Relaxed structures from a DFT study of an O vacancy near the interface of amorphous Al2O3 on amorphous In3GaZn2O8

They can include metastable forms and reference structures, such as a clean host or a free molecule. Learned potentials proposed many of the starting structures, and made any amorphous part.

A periodic cell (Al104Ga20In60O315Zn40, charge +1, net moment 1 μB), relaxed in HSE06:
539
Lattice="11 11 0 -11 11 0 0 0 26.1985" pbc="T T T"
O -3.468 9.477 0.235
O 0.336 10.077 0.165
O 0.34 21.08 0.21
O 7.582 9.511 0.253
In -2.733 3.542 0.408
In -2.796 14.551 0.428
In 2.584 3.785 0.642
O -5.461 7.179 0.598
O 5.547 7.23 0.604
In 2.587 14.77 0.668
Zn -4.081 11.243 0.779
Zn 6.981 11.264 0.849
Zn -7.407 11.361 0.771
Zn 3.626 11.379 0.788
O -1.745 5.189 1.013
In 3.486 7.521 1.015
O -1.752 16.18 1.026
Ga -5.257 16.348 1.034
Ga -5.248 5.306 1.06
O 1.36 7.729 1.062
In -1.632 9.096 1.082
O -5.008 14.214 1.116
In 3.478 18.473 1.102
O 1.332 18.735 1.15
In -1.585 20.111 1.09
O 6.029 14.235 1.171
O 3.877 5.258 1.383
In 0.113 6.048 1.392
O 3.881 16.232 1.429
In 0.101 17.041 1.416
Zn 0.073 2.446 1.613
Zn 0.045 13.434 1.614
O -1.796 2.267 1.715
O -7.715 9.689 1.743
O 3.284 9.695 1.718
O -1.826 13.269 1.705
Zn 1.347 9.741 1.921
O -7.693 13.055 1.909
O 3.322 13.062 1.937
Zn -9.649 9.717 1.962
O 1.066 4.007 2.246
O 1.056 14.978 2.27
O -1.515 7.495 2.396
O -5.129 11.15 2.415
O 5.876 11.149 2.45
O -1.525 18.504 2.405
O -2.126 10.503 2.574
O 8.868 10.52 2.584
O -10.124 11.817 2.563
O 0.875 11.803 2.553
Zn -2.509 5.732 2.729
O -4.464 16.69 2.741
Zn -2.521 16.739 2.731
O -4.448 5.693 2.753
In -5.628 13.148 2.761
In 5.377 13.15 2.792
O 3.902 7.294 3.096
O -7.079 7.275 3.154
Zn 4.136 5.197 3.394
Zn 4.131 16.186 3.432
Ga -0.654 11.087 3.493
Ga 10.345 11.106 3.497
Ga 2.356 12.54 3.475
Ga -8.636 12.552 3.473
Zn -2.115 13.709 3.546
Zn -2.107 2.709 3.554
O 0.591 6.517 3.579
In -6.735 9.447 3.584
O 0.278 9.444 3.618
In 4.266 9.437 3.565
O 0.579 17.506 3.606
O 0.261 20.456 3.635
O -3.833 12.966 3.949
O -1.537 4.498 4.017
O 7.178 12.971 3.969
O -1.552 15.496 4.02
Ga -0.778 7.741 4.107
In -3.738 10.71 4.149
Ga -0.787 18.739 4.118
O -4.854 8.939 4.181
O 6.143 8.932 4.187
In 7.266 10.7 4.173
O -6.251 14.528 4.159
O 4.749 14.526 4.2
In 0.671 4.453 4.292
Zn 2.335 7.11 4.269
O -7.475 11.349 4.287
O 3.516 11.331 4.288
In 0.658 15.438 4.308
Zn 2.322 18.104 4.3
O -0.951 1.476 4.631
In -4.553 6.913 4.583
In 6.446 6.911 4.591
O -0.954 12.471 4.609
O 2.687 5.277 4.82
O 2.672 16.269 4.838
O 1.778 2.594 4.877
O 1.777 13.578 4.881
O -2.442 7.143 4.988
O -2.447 18.143 4.998
O -8.055 8.703 5.232
O 2.956 8.69 5.231
Zn 1.204 9.488 5.382
Zn 1.19 20.498 5.391
O -2.184 10.167 5.592
O 8.816 10.169 5.616
In -4.69 13.895 5.609
In 6.322 13.89 5.635
O -4.12 5.002 5.684
O -4.133 16.003 5.679
O -0.153 8.105 5.886
O -0.153 19.103 5.892
Zn -6.669 11.511 6.044
O -4.653 11.493 5.99
Zn 4.334 11.497 6.042
O 6.352 11.49 6.003
In -2.02 4.976 6.055
In -2.031 15.975 6.057
In 3.112 3.901 6.225
In 3.126 14.874 6.213
O 0.129 4.867 6.269
O -5.821 6.944 6.261
O 5.177 6.944 6.269
O 0.115 15.857 6.282
Zn 1.161 1.607 6.518
In -1.848 12.042 6.479
In 9.158 12.04 6.501
Zn 1.167 12.585 6.519
O -6.487 13.402 6.596
O 4.523 13.381 6.61
O -2.888 13.943 6.745
O -2.878 2.946 6.765
In -2.117 8.402 6.826
In -2.112 19.404 6.847
O 1.165 10.65 6.874
O -9.838 10.667 6.877
Zn 0.383 6.579 7.059
In -7.107 8.25 7.119
In 3.892 8.25 7.125
Zn 0.379 17.574 7.061
Zn -5.133 5.475 7.308
Zn -5.138 16.47 7.311
O -0.401 2.044 7.496
O -0.401 13.027 7.483
O -1.641 6.413 7.638
O -6.679 10.282 7.599
O 4.321 10.282 7.609
O -1.65 17.409 7.638
O 2.13 13.816 7.745
O 2.124 2.832 7.756
O 1.783 7.755 7.873
O 1.792 18.758 7.86
O -3.813 8.732 7.974
O 7.181 8.742 7.983
In -4.555 10.745 7.995
In 6.446 10.754 8.011
O 4.167 4.712 8.075
O 4.178 15.704 8.068
Ga 0.929 9.461 8.226
Ga 0.935 20.464 8.218
O -2.637 11.547 8.393
O 8.366 11.557 8.422
In -6.994 13.52 8.689
In 4.006 13.522 8.696
O -0.818 9.138 8.81
In -3.225 13.759 8.842
O -0.813 20.121 8.774
O -4.175 4.819 8.919
O -5.048 12.701 8.924
O 5.959 12.707 8.937
In 7.779 13.774 8.861
O -4.183 15.808 8.917
In 0.362 2.995 9.117
In 0.364 13.989 9.1
Zn -2.362 5.59 9.245
O -6.62 8.011 9.216
O 4.368 8.012 9.223
Zn -2.37 16.578 9.241
O -1.568 3.838 9.74
O -1.57 14.822 9.704
Zn 2.253 7.497 9.825
O -9.17 9.632 9.833
O 1.829 9.636 9.835
In -7.036 10.084 9.849
Zn 2.254 18.504 9.813
In -4.449 8.129 9.867
In 6.545 8.132 9.87
In 3.958 10.087 9.851
In 4.797 5.205 10.041
O -7.721 12.043 9.969
O 3.282 12.052 9.985
In 4.797 16.209 10.032
O -4.927 10.156 10.178
O 6.065 10.158 10.196
In -1.735 11.067 10.183
In 9.255 11.097 10.218
O -0.126 12.292 10.337
Ga -0.869 19.045 10.324
O -0.121 1.3 10.352
O 1.756 3.764 10.422
O -2.511 7.183 10.42
Ga -0.865 8.049 10.357
O 1.793 14.751 10.38
O -2.515 18.182 10.401
O 0.505 17.905 10.63
O 0.51 6.914 10.668
Zn -9.468 11.426 10.661
Zn 1.526 11.425 10.66
O -6.417 14.254 10.703
O 4.597 14.261 10.708
Zn -5.056 12.644 10.925
O -3.039 12.66 10.881
Zn 5.944 12.671 10.939
O 7.96 12.694 10.914
O 3.186 17.308 11.041
O 3.181 6.302 11.059
O -5.012 6.495 11.137
O 5.982 6.501 11.137
O -1.178 9.503 11.54
O -1.173 20.506 11.51
Ga -8.046 13.806 11.561
Ga 2.961 13.79 11.552
In 1.393 16.315 11.832
In -1.787 2.984 11.901
In 1.382 5.325 11.885
In -1.79 13.952 11.86
O -7.288 9.515 12.013
O 3.695 9.516 12.013
Zn -3.159 17.385 12.141
Zn -3.164 6.401 12.165
In -6.541 7.464 12.286
In 4.451 7.469 12.287
O -8.903 12.335 12.305
O 2.094 12.324 12.306
O -0.164 14.972 12.421
O -0.205 4.042 12.517
O -3.058 15.523 12.611
O -3.045 4.552 12.699
O -4.798 8.528 12.728
O 6.19 8.536 12.725
Zn 5.501 10.321 12.748
O -5.651 12.207 12.692
O 5.324 12.205 12.693
O 2.878 4.12 12.85
Zn -5.491 10.32 12.784
O 2.872 15.112 12.833
O -0.971 1.419 13.315
Ga -1.1 8.948 13.32
O -0.98 12.396 13.313
Ga -1.09 19.948 13.288
O -2.329 7.566 13.535
O -2.33 18.579 13.489
Ga 0.852 1.438 13.61
Ga 0.837 12.44 13.596
In -8.549 9.423 13.656
In 2.45 9.441 13.669
O 0.607 19.37 13.744
O 0.602 8.38 13.786
O 3.386 7.533 14.016
O 0.865 16.659 13.992
O 3.385 18.497 14.005
O 0.9 5.661 14.08
Al -0.053 15.202 14.143
Al -0.031 4.21 14.247
Ga -5.094 13.011 14.217
Ga 5.877 12.964 14.241
Al -3.602 4.164 14.311
O 5.614 14.814 14.263
O -5.321 14.857 14.259
Al -3.48 15.19 14.289
Zn 3.844 4.421 14.381
Zn 3.791 15.422 14.39
O -3.293 13.394 14.476
O 7.681 13.391 14.495
In -3.903 8.506 14.599
In 7.117 8.521 14.575
O -9.652 10.94 14.561
O 1.358 10.961 14.578
O -4.646 10.455 14.688
O 6.352 10.478 14.673
O 0.937 13.877 14.742
O 0.956 2.857 14.768
O -1.6 9.92 14.839
O 9.416 9.925 14.804
Al 0.735 18.067 14.945
Al 0.73 7.088 14.999
O -1.557 15.474 15.029
In -1.86 12.066 15.213
In 9.16 12.07 15.208
O -1.463 4.42 15.293
O -3.731 5.606 15.42
O -3.723 16.67 15.367
O -7.961 9.342 15.728
Al -7.389 7.595 15.849
Al 3.63 7.613 15.845
O 3.06 9.374 15.764
O 4.041 5.755 15.896
O -0.814 7.243 15.904
O -5.4 7.634 15.937
O 5.612 7.667 15.937
O -5.736 12.557 15.947
O 4.018 16.727 15.91
O -0.81 18.233 15.854
Al -2.059 5.967 16.035
O 5.233 12.538 15.984
Al -2.03 16.935 15.952
O 1.896 17.836 16.221
O 3.028 3.506 16.285
O 1.917 6.879 16.263
Al -1.268 8.953 16.318
Al -9.185 10.505 16.263
Al 1.799 10.517 16.276
Al -4.843 11.05 16.312
Al 6.172 11.052 16.301
O 2.99 14.482 16.314
Al -1.237 19.948 16.277
Al -5.277 5.814 16.419
Al 5.762 5.832 16.382
Al 1.235 2.613 16.535
Al 1.207 13.614 16.496
O -2.951 8.423 16.622
O 8.072 8.472 16.589
O -0.603 2.027 16.708
Al 2.384 5.167 16.681
O -0.626 13.052 16.683
Al 2.362 16.158 16.721
O -3.158 11.379 16.81
O 7.852 11.383 16.791
O 0.264 9.713 16.943
O -8.924 12.117 16.879
O 2.008 12.117 16.943
O 0.271 20.71 16.931
O 0.669 4.309 17.028
Al 4.501 13.817 17.019
Al -6.45 13.85 16.966
O 0.647 15.272 17.084
O -5.267 15.176 17.235
Al -1.233 3.625 17.252
O 5.679 15.146 17.27
O -5.522 9.826 17.384
O 5.521 9.837 17.403
Al -1.218 14.555 17.425
Al -4.504 8.25 17.485
Al 6.546 8.25 17.455
O -2.109 16.14 17.541
O -2.133 5.199 17.637
O 8.036 13.909 17.737
O -7.164 7.733 17.863
O 3.835 7.731 17.863
O -2.961 13.874 17.86
O -4.438 6.387 17.972
O -4.38 17.413 17.951
Al -3.772 4.442 18.118
Al -3.738 15.444 18.116
O -8.429 10.247 18.225
Al -6.936 9.391 18.334
Al 4.066 9.395 18.265
O 2.566 10.229 18.256
Al 7.945 12.278 18.301
O 2.525 5.288 18.439
Al -3.081 12.215 18.362
O -6.799 13.029 18.464
O 4.144 12.981 18.526
O 2.549 16.285 18.469
Al 0.79 9.622 18.678
Al -8.465 12.129 18.712
Al 0.816 20.627 18.67
O 1.421 2.577 18.775
Al 2.493 12.084 18.787
Al 2.609 6.962 18.87
O 1.421 13.551 18.905
Al 1.052 4.371 19.027
Al 2.686 17.954 18.95
O -0.819 3.493 19.111
O 6.47 11.695 19.122
Al 1.111 15.354 19.11
O 1.309 19.001 19.142
O 1.253 8 19.174
O -4.231 8.543 19.241
O 6.869 8.562 19.203
O -4.541 11.615 19.164
O -0.814 14.487 19.219
O -0.904 9.112 19.264
O -0.851 20.108 19.299
O 0.001 5.761 19.418
O -1.667 11.891 19.392
O 9.278 11.885 19.398
Al -0.143 1.864 19.494
O -10.241 11.229 19.536
O 0.054 16.751 19.46
O 0.791 11.184 19.615
Al -0.122 12.855 19.612
Al -3.748 17.824 19.647
Al -3.863 6.812 19.684
Al -0.448 7.43 19.841
O -3.58 4.701 19.877
Al -1.622 5.024 19.863
O -3.538 15.795 19.871
Al -0.325 18.446 19.904
O -2.152 6.788 19.96
Al 6.411 10.13 20.049
Al 5.003 12.527 20.038
Al -5.939 12.571 19.977
Al -1.556 16.052 19.95
O -2.056 17.818 20
O 4.635 9.348 20.052
O -6.51 9.389 20.128
Al -4.656 10.013 20.281
Al 9.43 10.341 20.283
Al -1.536 10.366 20.291
O -7.687 11.913 20.406
O 3.363 6.801 20.481
O 3.322 11.768 20.504
O 3.387 17.803 20.559
O 1.779 4.372 20.894
O -5.119 6.404 20.876
O 5.97 6.513 20.871
O 1.811 15.328 20.933
Al 4.739 7.748 21.003
O 5.843 13.804 21.019
O -5.118 13.883 20.978
O 7.885 10.056 21.054
O -3.056 10.231 21.071
O 0.418 1.941 21.242
Al -6.218 7.795 21.287
O 0.437 12.88 21.339
Al 6.085 15.64 21.321
Al -4.876 15.687 21.324
Al -10.083 11.224 21.429
O 5.607 11.281 21.368
O -5.465 11.406 21.372
O -8.971 9.848 21.531
Al -7.249 10.508 21.469
Al 1 11.165 21.512
O -1.231 4.64 21.58
Al 2.881 5.549 21.617
O -0.083 7.41 21.586
O 2.064 9.694 21.631
Al 3.847 10.332 21.606
O -1.192 15.675 21.635
O 0.133 18.455 21.624
O 10.35 10.478 21.748
Al 2.912 16.521 21.663
O -0.573 10.386 21.752
O -4.883 8.823 21.937
Al 1.338 3.134 22.063
Al 1.335 14.121 22.122
O 4.313 4.652 22.194
O 4.333 15.594 22.215
Al 1.321 8.195 22.341
Al -4.518 12.71 22.319
Al 6.493 12.67 22.334
O 4.213 8.606 22.423
Al 1.673 19.183 22.392
Al 0.004 5.75 22.456
Al 0.083 16.788 22.525
O -7.414 8.304 22.578
O 1.853 6.495 22.703
Al -3.529 9.622 22.656
Al 7.567 9.584 22.735
O 8.148 13.315 22.681
O -2.868 13.364 22.702
O -3.868 4.863 22.824
O -3.864 15.93 22.834
O 1.855 17.329 22.819
Al -2.237 4.107 22.94
O -8.28 13.462 22.998
O 2.728 13.472 23.048
Al -2.211 15.196 23
O 0.638 4.141 23.297
O -7.067 10.947 23.276
O 3.99 11.005 23.348
O 0.585 15.081 23.348
O -10.016 11.447 23.41
Al -0.521 21.07 23.448
O -2.127 8.956 23.5
Al -0.682 10.061 23.461
O -4.055 11.126 23.53
O 1.043 11.401 23.452
Al -6.892 14.446 23.497
Al 4.132 14.427 23.534
O -1.973 19.967 23.524
O 7.023 11.145 23.554
O -1.236 5.921 23.734
O -5.455 13.437 23.677
O 5.562 13.388 23.707
O -1.242 16.924 23.749
O 0.55 8.807 23.846
Al -8.39 11.896 23.862
Al 2.648 11.923 23.917
O 0.746 19.842 23.866
O -6.033 6.457 24.067
O 4.944 6.527 24.07
Al 4.179 8.054 24.113
Al -4.493 5.773 24.231
Al -6.899 7.92 24.205
Al -4.51 16.845 24.238
Al -5.643 10.822 24.33
Al -2.44 12.643 24.276
Al 8.567 12.579 24.267
Al -1.8 7.41 24.41
Al 5.423 10.898 24.395
Al -1.774 18.423 24.43
O -1.195 11.407 24.549
O -1.657 3.391 24.563
O 9.832 11.38 24.584
O -1.694 14.418 24.616
O -3.491 7.12 24.836
O -5.653 9.116 24.792
O -3.476 18.174 24.846
Al 0.068 3.886 24.939
O 5.375 9.196 24.864
Al 0.048 14.866 24.988
O 2.782 8.167 25.195
O -7.023 14.418 25.281
O 4.006 14.422 25.316
Al 0.514 0.635 25.385
Al 0.525 11.625 25.357
O 2.794 19.054 25.355
O -8.675 11.637 25.539
O -4.435 4.616 25.571
Al 0.974 8.438 25.585
O 2.336 11.688 25.589
O -3.572 12.828 25.632
O 7.47 12.834 25.649
Al -5.352 13.597 25.574
Al 5.696 13.644 25.613
O -4.438 15.696 25.583
Al 1 19.423 25.627
O 0.447 2.367 25.839
O -0.792 7.784 25.804
Al -4.496 8.225 25.804
Al 6.534 8.276 25.831
O -5.845 11.781 25.811
O 0.404 13.337 25.85
O -0.746 18.773 25.808
O 1.017 4.973 25.947
O 5.207 11.828 25.883
O 1.014 15.948 25.986
